Relaxed surfaces of PtZn (P4/mmm)

Miller indices refer to the conventional cell with roughly a = 2.9 Å, c = 3.5 Å. A slab's termination, or an adsorbate's site, needn't be the most stable one. Unless it was free, the lattice is the bulk crystal's, which may come from another functional.

A (101) slab with CO added as an adsorbate (COPt16Zn16), relaxed in RPBE with the first 16 atoms held:
34
Lattice="5.8015 4.5878 0 -5.8015 4.5878 0 0 0 20.962" pbc="T T F"
Zn -4.351 5.18 5.757
Zn -1.45 5.18 5.757
Zn 1.45 5.18 5.757
Zn 4.351 5.18 5.757
Pt -2.901 2.903 5.972
Pt 0 2.903 5.972
Pt 2.901 2.903 5.972
Pt 0 7.49 5.972
Pt 0 0.911 8.096
Zn -1.45 3.227 8.147
Zn 1.45 3.227 8.147
Pt -2.901 5.499 8.096
Pt 0 5.499 8.096
Pt 2.901 5.499 8.096
Zn -1.45 7.815 8.147
Zn 1.45 7.815 8.147
Zn -1.434 1.381 10.343
Zn 1.434 1.38 10.343
Zn -1.436 5.956 10.304
Zn 1.436 5.956 10.304
Pt 0 3.618 10.428
Pt -2.895 3.699 10.356
Pt 2.895 3.7 10.356
Pt 0 8.315 10.388
Pt -2.886 6.329 12.48
Pt 2.886 6.329 12.481
Pt 0 6.354 12.489
Zn -4.312 4.027 12.652
Zn 4.312 4.027 12.652
Zn -1.475 4.122 12.711
Zn 1.476 4.122 12.711
Pt 0 1.867 12.781
C -0.001 1.632 14.647
O -0.003 1.531 15.8

A (101) slab with CO added as an adsorbate (COPt16Zn16), relaxed in RPBE with the first 16 atoms held:
34
Lattice="5.8015 4.5878 0 -5.8015 4.5878 0 0 0 20.962" pbc="T T F"
Zn -4.351 5.18 5.757
Zn -1.45 5.18 5.757
Zn 1.45 5.18 5.757
Zn 4.351 5.18 5.757
Pt -2.901 2.903 5.972
Pt 0 2.903 5.972
Pt 2.901 2.903 5.972
Pt 0 7.49 5.972
Pt 0 0.911 8.096
Zn -1.45 3.227 8.147
Zn 1.45 3.227 8.147
Pt -2.901 5.499 8.096
Pt 0 5.499 8.096
Pt 2.901 5.499 8.096
Zn -1.45 7.815 8.147
Zn 1.45 7.815 8.147
Zn 1.421 1.358 10.305
Zn -1.45 5.942 10.316
Zn 1.48 5.946 10.305
Zn -1.45 1.373 10.361
Pt -2.903 3.645 10.387
Pt 0.003 3.645 10.387
Pt 2.9 3.689 10.371
Pt 0.001 8.277 10.371
Pt -2.993 6.199 12.474
Pt 0.093 6.199 12.476
Zn 4.351 3.747 12.622
Zn -1.45 4.062 12.642
Pt -0.038 1.624 12.699
Pt 2.939 6.212 12.697
Zn -4.352 3.925 12.755
Zn 1.453 3.926 12.755
C -1.448 1.5 14.177
O -1.452 1.463 15.359
